Relaxed structures from a DFT study of atomic Cl adsorbed on zinc-blende ZnS(110), with one H2S for each top Zn, a third of them split into SH and H

They can include metastable forms and reference structures, such as a clean host or a free molecule. Learned potentials proposed many of the starting structures, and made any amorphous part.

A slab (ClH12S36Zn30, net moment 1 μB), relaxed in r2SCAN+rVV10 with the first 24 atoms held:
79
Lattice="11.3905 0 0 0 10.7391 0 0 0 27" pbc="T T F"
S 1.895 3.932 5.009
S 5.694 3.935 5.002
S 9.492 3.94 5
S 1.895 9.301 5.009
S 5.688 9.309 5
S 9.487 9.304 5.002
Zn 0.001 4.998 5.58
Zn 3.793 4.993 5.576
Zn 7.592 4.996 5.572
Zn 3.789 10.368 5.58
Zn 7.589 10.366 5.572
Zn 11.387 10.363 5.576
Zn 5.689 2.686 6.943
Zn 9.492 2.686 6.937
Zn 5.689 8.055 6.937
Zn 9.491 8.056 6.943
Zn 1.89 2.691 6.958
Zn 1.901 8.06 6.958
S 3.791 1.343 7.074
S 7.591 1.341 7.067
S 11.386 1.336 7.069
S -0.001 6.712 7.073
S 3.794 6.706 7.069
S 7.59 6.71 7.067
S 1.887 3.999 8.919
S 5.715 4.009 8.914
S 9.486 4.008 8.872
S 5.7 9.342 8.927
S 1.886 9.416 8.893
S 9.472 9.373 8.93
Zn 11.347 0.011 8.995
Zn 3.794 5.329 8.971
Zn 7.612 5.392 8.997
Zn 11.388 5.355 8.976
Zn 3.816 10.729 8.987
Zn 7.577 10.734 8.999
Zn 1.942 7.985 10.695
S 3.756 1.373 10.841
Zn 5.666 2.679 10.802
Zn 9.395 2.725 10.801
S 0.014 6.734 10.831
S 7.554 1.325 10.929
S 11.326 1.401 10.863
Zn 1.862 2.77 10.901
S 3.801 6.649 10.86
S 7.649 6.625 10.921
Zn 5.71 7.997 10.856
Zn 9.473 8.061 10.868
S 9.227 4.379 12.443
S 1.923 9.492 12.523
Zn 11.348 5.295 12.657
S 5.667 9.3 12.728
Zn 7.593 10.536 12.698
Zn 11.265 10.713 12.669
Zn 3.949 0.068 12.755
S 5.505 4.054 12.758
S 9.518 9.285 12.837
S 1.75 3.921 12.867
Zn 3.465 5.446 12.86
H 5.109 3.101 13.647
H 2.031 8.637 13.572
Zn 7.466 4.748 13.865
H 6.713 7.771 13.903
H 4.16 7.793 14.117
H 10.707 7.677 14.175
S 3.727 1.367 14.619
S 0.22 1.273 14.68
H 1.641 1.303 14.677
S 11.194 6.533 14.738
S 3.465 6.791 14.699
H 1.123 6.919 14.713
S 7.338 6.947 14.813
S 7.493 0.497 15.039
H 7.363 1.867 15.218
H 8.817 0.562 15.26
H 6.162 6.647 15.41
H 0.186 0.2 15.494
H 4.111 0.422 15.496
Cl 7.586 3.775 15.868

A slab (ClH12S36Zn30, net moment 1 μB), relaxed in r2SCAN+rVV10 with the first 24 atoms held:
79
Lattice="11.3905 0 0 0 10.7391 0 0 0 27" pbc="T T F"
S 1.895 3.932 5.009
S 5.694 3.935 5.002
S 9.492 3.94 5
S 1.895 9.301 5.009
S 5.688 9.309 5
S 9.487 9.304 5.002
Zn 0.001 4.998 5.58
Zn 3.793 4.993 5.576
Zn 7.592 4.996 5.572
Zn 3.789 10.368 5.58
Zn 7.589 10.366 5.572
Zn 11.387 10.363 5.576
Zn 5.689 2.686 6.943
Zn 9.492 2.686 6.937
Zn 5.689 8.055 6.937
Zn 9.491 8.056 6.943
Zn 1.89 2.691 6.958
Zn 1.901 8.06 6.958
S 3.791 1.343 7.074
S 7.591 1.341 7.067
S 11.386 1.336 7.069
S -0.001 6.712 7.073
S 3.794 6.706 7.069
S 7.59 6.71 7.067
S 1.892 4.001 8.919
S 5.705 3.988 8.918
S 9.481 3.993 8.909
S 1.886 9.379 8.909
S 5.686 9.367 8.904
S 9.483 9.368 8.923
Zn 3.81 5.334 8.979
Zn 11.376 5.345 8.984
Zn 7.591 5.36 8.982
Zn 3.802 10.731 8.988
Zn 7.581 10.731 8.985
Zn 11.366 10.733 8.986
Zn 1.898 7.933 10.727
S 3.787 1.354 10.84
S 11.376 1.367 10.841
S 7.589 6.73 10.833
S 7.574 1.331 10.861
Zn 1.903 2.748 10.901
Zn 5.678 2.723 10.899
Zn 9.451 2.726 10.881
S 3.804 6.662 10.855
S 11.364 6.664 10.88
Zn 5.67 8.078 10.854
Zn 9.499 8.086 10.884
S 1.927 9.473 12.522
Zn 7.53 5.277 12.644
Zn 11.339 5.146 12.685
Zn 7.616 10.59 12.66
Zn 11.28 10.725 12.681
Zn 3.954 0.079 12.771
S 1.855 3.911 12.847
S 9.393 3.936 12.815
S 5.626 4.008 12.798
Zn 3.694 5.324 12.823
S 5.703 9.332 12.77
S 9.52 9.304 12.836
H 2.023 8.641 13.586
H 4.215 7.759 14.028
H 6.785 7.757 14.029
H 8.133 2.308 14.177
H 10.784 7.637 14.153
H 6.331 1.561 14.649
S 3.542 6.747 14.621
S 7.58 6.785 14.579
H 1.199 6.869 14.646
S 7.627 1.157 14.703
S 0.211 1.298 14.656
H 1.644 1.293 14.664
S 3.694 1.261 14.695
S 11.27 6.501 14.725
H 5.622 3.866 14.977
H 6.559 6.188 15.237
H 0.138 0.246 15.495
H 3.803 0.178 15.489
Cl 5.829 4.021 16.272

A slab (ClH12S36Zn30, net moment 1 μB), relaxed in r2SCAN+rVV10 with the first 24 atoms held:
79
Lattice="11.3905 0 0 0 10.7391 0 0 0 27" pbc="T T F"
S 1.895 3.932 5.009
S 5.694 3.935 5.002
S 9.492 3.94 5
S 1.895 9.301 5.009
S 5.688 9.309 5
S 9.487 9.304 5.002
Zn 0.001 4.998 5.58
Zn 3.793 4.993 5.576
Zn 7.592 4.996 5.572
Zn 3.789 10.368 5.58
Zn 7.589 10.366 5.572
Zn 11.387 10.363 5.576
Zn 5.689 2.686 6.943
Zn 9.492 2.686 6.937
Zn 5.689 8.055 6.937
Zn 9.491 8.056 6.943
Zn 1.89 2.691 6.958
Zn 1.901 8.06 6.958
S 3.791 1.343 7.074
S 7.591 1.341 7.067
S 11.386 1.336 7.069
S -0.001 6.712 7.073
S 3.794 6.706 7.069
S 7.59 6.71 7.067
S 1.89 4.01 8.921
S 5.701 4.018 8.898
S 9.489 4.008 8.908
S 1.887 9.375 8.917
S 5.69 9.362 8.907
S 9.492 9.355 8.925
Zn 3.789 5.357 8.989
Zn 7.604 5.372 8.981
Zn 11.382 5.366 8.994
Zn 3.801 10.718 8.98
Zn 7.595 10.714 8.977
Zn 11.367 10.732 8.986
Zn 5.714 2.619 10.744
S 3.79 1.343 10.836
S 7.606 1.311 10.845
S 11.382 1.364 10.838
S 7.588 6.744 10.841
Zn 1.912 7.98 10.77
Zn 1.903 2.742 10.888
Zn 9.461 2.719 10.864
S 3.81 6.683 10.881
S 11.376 6.694 10.895
Zn 5.675 8.118 10.884
Zn 9.494 8.115 10.911
S 5.64 4.101 12.597
S 1.923 9.536 12.581
Zn 11.227 0.025 12.711
Zn 0.009 5.171 12.693
Zn 7.641 5.343 12.675
Zn 3.987 0.105 12.803
S 1.878 3.901 12.845
S 9.447 3.994 12.763
S 5.722 9.354 12.798
Zn 7.609 10.699 12.79
Zn 3.582 5.411 12.862
S 9.49 9.319 12.867
H 5.77 3.23 13.628
H 2.026 8.709 13.645
H 6.859 7.806 14.007
H 10.919 7.674 14.128
H 4.234 7.763 14.128
Cl 7.537 1.43 14.488
S 0.015 1.478 14.602
S 7.41 6.721 14.648
S 3.791 1.409 14.653
S 11.338 6.529 14.731
S 3.627 6.713 14.724
H 1.287 6.848 14.708
H 1.347 1.281 14.839
H 6.169 6.288 15.003
H 4.301 0.481 15.485
H 10.963 0.546 15.509
H 9.443 9.098 15.641
H 8.656 0.005 16.236
S 9.524 9.847 16.756

A slab (ClH12S36Zn30, net moment 1 μB), relaxed in r2SCAN+rVV10 with the first 24 atoms held:
79
Lattice="11.3905 0 0 0 10.7391 0 0 0 27" pbc="T T F"
S 1.895 3.932 5.009
S 5.694 3.935 5.002
S 9.492 3.94 5
S 1.895 9.301 5.009
S 5.688 9.309 5
S 9.487 9.304 5.002
Zn 0.001 4.998 5.58
Zn 3.793 4.993 5.576
Zn 7.592 4.996 5.572
Zn 3.789 10.368 5.58
Zn 7.589 10.366 5.572
Zn 11.387 10.363 5.576
Zn 5.689 2.686 6.943
Zn 9.492 2.686 6.937
Zn 5.689 8.055 6.937
Zn 9.491 8.056 6.943
Zn 1.89 2.691 6.958
Zn 1.901 8.06 6.958
S 3.791 1.343 7.074
S 7.591 1.341 7.067
S 11.386 1.336 7.069
S -0.001 6.712 7.073
S 3.794 6.706 7.069
S 7.59 6.71 7.067
S 1.893 4.001 8.927
S 5.71 4.009 8.909
S 9.488 3.991 8.92
S 1.883 9.386 8.907
S 5.69 9.365 8.916
S 9.489 9.364 8.927
Zn 3.793 5.339 8.967
Zn 7.615 5.367 8.976
Zn 11.379 5.353 8.985
Zn 3.803 10.721 8.979
Zn 7.59 10.718 8.976
Zn 11.363 10.736 8.979
Zn 1.883 7.96 10.721
S 3.786 1.338 10.85
S 11.386 1.365 10.84
Zn 5.696 2.618 10.76
S 3.801 6.701 10.835
S 7.603 6.737 10.839
S 7.593 1.301 10.881
Zn 1.898 2.745 10.898
Zn 9.461 2.713 10.874
S 11.37 6.667 10.899
Zn 5.691 8.098 10.876
Zn 9.516 8.101 10.89
S 1.967 9.502 12.541
S 5.642 4.169 12.576
Zn 11.349 5.133 12.683
Zn 3.563 5.367 12.725
Zn 7.725 5.363 12.678
Zn 7.625 10.558 12.689
Zn 11.304 10.729 12.669
Zn 4.021 0.082 12.792
S 9.428 3.886 12.846
S 5.721 9.29 12.839
S 1.854 3.891 12.873
S 9.551 9.308 12.864
H 2.021 8.685 13.615
H 5.535 3.433 13.703
H 6.895 7.706 14.12
H 8.157 2.315 14.177
H 10.624 7.618 14.165
H 4.542 7.55 14.289
S 3.846 1.4 14.645
S 3.546 6.7 14.64
S 7.689 6.725 14.639
S 7.653 1.175 14.735
S 0.25 1.293 14.685
H 1.648 1.339 14.681
H 6.344 1.562 14.693
S 11.179 6.511 14.746
H 1.048 6.997 14.714
H 6.628 6.045 15.261
H 0.217 0.224 15.504
H 4.146 0.412 15.509
Cl 5.07 5.064 16.032

A slab (ClH12S36Zn30, net moment 1 μB), relaxed in r2SCAN+rVV10 with the first 24 atoms held:
79
Lattice="11.3905 0 0 0 10.7391 0 0 0 27" pbc="T T F"
S 1.895 3.932 5.009
S 5.694 3.935 5.002
S 9.492 3.94 5
S 1.895 9.301 5.009
S 5.688 9.309 5
S 9.487 9.304 5.002
Zn 0.001 4.998 5.58
Zn 3.793 4.993 5.576
Zn 7.592 4.996 5.572
Zn 3.789 10.368 5.58
Zn 7.589 10.366 5.572
Zn 11.387 10.363 5.576
Zn 5.689 2.686 6.943
Zn 9.492 2.686 6.937
Zn 5.689 8.055 6.937
Zn 9.491 8.056 6.943
Zn 1.89 2.691 6.958
Zn 1.901 8.06 6.958
S 3.791 1.343 7.074
S 7.591 1.341 7.067
S 11.386 1.336 7.069
S -0.001 6.712 7.073
S 3.794 6.706 7.069
S 7.59 6.71 7.067
S 1.893 4.006 8.913
S 5.696 4.015 8.897
S 9.493 4.004 8.916
S 1.881 9.355 8.933
S 5.692 9.361 8.907
S 9.495 9.357 8.917
Zn -0.001 5.371 8.998
Zn 3.783 5.366 8.993
Zn 7.607 5.365 8.98
Zn 3.782 10.698 8.972
Zn 7.599 10.709 8.975
Zn 11.384 10.726 8.985
Zn 5.686 2.578 10.718
S 3.779 1.309 10.829
S 11.373 1.355 10.835
S 7.595 6.736 10.838
S 7.611 1.312 10.856
Zn 1.901 2.705 10.854
Zn 9.481 2.732 10.881
S 0.004 6.695 10.887
S 3.787 6.71 10.864
Zn 1.9 8.081 10.913
Zn 5.672 8.101 10.883
Zn 9.517 8.095 10.892
S 5.662 4.113 12.518
Zn 11.371 5.208 12.691
Zn 7.7 5.36 12.686
Zn 7.644 10.562 12.662
Zn 0.012 10.653 12.658
Zn 3.839 -0.001 12.788
S 1.871 3.916 12.78
S 9.454 3.935 12.837
Zn 3.61 5.41 12.794
S 5.712 9.339 12.796
S 9.547 9.3 12.83
S 1.936 9.398 12.798
H 5.585 3.314 13.603
H 6.972 7.799 14.009
H 0.842 2.325 14.085
H 8.094 2.301 14.182
H 11.199 7.7 14.234
H 4.036 7.669 14.29
S 4.019 1.497 14.524
H 6.291 1.448 14.613
S 11.346 1.409 14.589
S 7.636 1.137 14.715
S 7.376 6.669 14.666
S 3.793 6.446 14.802
S 0.058 6.477 14.754
H 1.425 6.64 14.782
H 6.04 6.335 14.862
H 1.967 9.247 14.872
H 0.901 0.737 15.288
H 4.094 0.574 15.501
Cl 1.919 9.413 16.197

A slab (ClH12S36Zn30, net moment 1 μB), relaxed in r2SCAN+rVV10 with the first 24 atoms held:
79
Lattice="11.3905 0 0 0 10.7391 0 0 0 27" pbc="T T F"
S 1.895 3.932 5.009
S 5.694 3.935 5.002
S 9.492 3.94 5
S 1.895 9.301 5.009
S 5.688 9.309 5
S 9.487 9.304 5.002
Zn 0.001 4.998 5.58
Zn 3.793 4.993 5.576
Zn 7.592 4.996 5.572
Zn 3.789 10.368 5.58
Zn 7.589 10.366 5.572
Zn 11.387 10.363 5.576
Zn 5.689 2.686 6.943
Zn 9.492 2.686 6.937
Zn 5.689 8.055 6.937
Zn 9.491 8.056 6.943
Zn 1.89 2.691 6.958
Zn 1.901 8.06 6.958
S 3.791 1.343 7.074
S 7.591 1.341 7.067
S 11.386 1.336 7.069
S -0.001 6.712 7.073
S 3.794 6.706 7.069
S 7.59 6.71 7.067
S 1.894 4 8.923
S 5.698 4.012 8.906
S 9.483 3.994 8.919
S 1.887 9.388 8.906
S 5.7 9.364 8.923
S 9.489 9.36 8.925
Zn 3.785 5.348 8.972
Zn 7.611 5.366 8.975
Zn 11.375 5.352 8.987
Zn 3.809 10.714 8.977
Zn 7.601 10.724 8.979
Zn 11.361 10.731 8.973
Zn 5.689 2.6 10.732
Zn 1.859 7.97 10.729
S 11.376 1.376 10.824
S 3.797 6.715 10.842
S 7.596 6.727 10.844
S 3.787 1.305 10.873
S 7.605 1.329 10.871
Zn 1.905 2.712 10.866
Zn 9.48 2.758 10.902
S 11.369 6.664 10.884
Zn 5.693 8.103 10.89
Zn 9.517 8.09 10.891
S 5.691 4.15 12.572
S 1.918 9.483 12.569
Zn 7.609 10.551 12.64
Zn 11.275 10.708 12.618
Zn 3.61 5.36 12.701
Zn 7.786 5.355 12.678
Zn 3.998 0.025 12.823
S 1.883 3.903 12.816
Zn 0.015 5.26 12.79
S 9.516 9.316 12.84
S 9.505 3.924 12.883
S 5.718 9.274 12.862
H 5.566 3.328 13.636
H 1.683 8.643 13.6
H 8.206 2.321 14.144
H 6.761 7.63 14.155
H 8.717 7.496 14.279
S 3.87 1.415 14.642
Cl 0.151 6.718 14.571
S 7.701 1.181 14.706
S 0.201 1.265 14.672
H 1.585 1.32 14.659
H 6.396 1.572 14.673
S 3.838 6.547 14.713
S 7.658 6.724 14.66
H 2.545 6.949 14.663
H 2.33 3.936 15.058
H 0.187 0.17 15.457
H 4.185 0.468 15.544
H 1.459 5.358 16.032
S 2.533 4.558 16.261

A slab (H12S36Zn30), relaxed in r2SCAN+rVV10 with the first 24 atoms held:
78
Lattice="11.3905 0 0 0 10.7391 0 0 0 27" pbc="T T F"
S 1.895 3.932 5.009
S 5.694 3.935 5.002
S 9.492 3.94 5
S 1.895 9.301 5.009
S 5.688 9.309 5
S 9.487 9.304 5.002
Zn 0.001 4.998 5.58
Zn 3.793 4.993 5.576
Zn 7.592 4.996 5.572
Zn 3.789 10.368 5.58
Zn 7.589 10.366 5.572
Zn 11.387 10.363 5.576
Zn 5.689 2.686 6.943
Zn 9.492 2.686 6.937
Zn 5.689 8.055 6.937
Zn 9.491 8.056 6.943
Zn 1.89 2.691 6.958
Zn 1.901 8.06 6.958
S 3.791 1.343 7.074
S 7.591 1.341 7.067
S 11.386 1.336 7.069
S -0.001 6.712 7.073
S 3.794 6.706 7.069
S 7.59 6.71 7.067
S 1.894 4.001 8.924
S 5.709 4.014 8.904
S 9.491 3.993 8.922
S 1.883 9.384 8.908
S 5.692 9.364 8.915
S 9.489 9.364 8.928
Zn 3.791 5.345 8.976
Zn 7.616 5.367 8.974
Zn 11.383 5.353 8.986
Zn 3.803 10.717 8.975
Zn 7.59 10.72 8.976
Zn 11.364 10.736 8.981
Zn 1.897 7.959 10.725
S 3.788 1.34 10.841
S 11.387 1.363 10.845
Zn 5.692 2.628 10.752
S 7.598 6.736 10.839
S 7.597 1.317 10.874
Zn 1.904 2.749 10.894
Zn 9.471 2.725 10.883
S 3.804 6.687 10.855
S 11.38 6.664 10.9
Zn 5.678 8.094 10.872
Zn 9.521 8.083 10.879
S 5.613 4.168 12.583
S 1.976 9.489 12.556
Zn 11.371 5.137 12.699
Zn 7.692 5.329 12.653
Zn 7.63 10.56 12.658
Zn 11.329 10.719 12.668
Zn 4.015 0.086 12.779
Zn 3.51 5.446 12.825
S 5.726 9.307 12.822
S 1.862 3.876 12.869
S 9.43 3.906 12.859
S 9.556 9.308 12.85
H 2.061 8.64 13.608
H 5.556 3.354 13.656
H 6.567 7.572 14.119
H 10.973 7.677 14.13
H 8.188 2.313 14.15
H 8.497 7.579 14.215
H 4.165 7.775 14.175
S 7.518 6.728 14.632
S 7.695 1.171 14.717
S 0.253 1.288 14.689
H 1.646 1.341 14.681
S 3.877 1.396 14.651
H 6.382 1.541 14.673
S 11.35 6.522 14.734
S 3.539 6.71 14.717
H 1.323 6.806 14.7
H 0.23 0.214 15.502
H 4.185 0.392 15.494
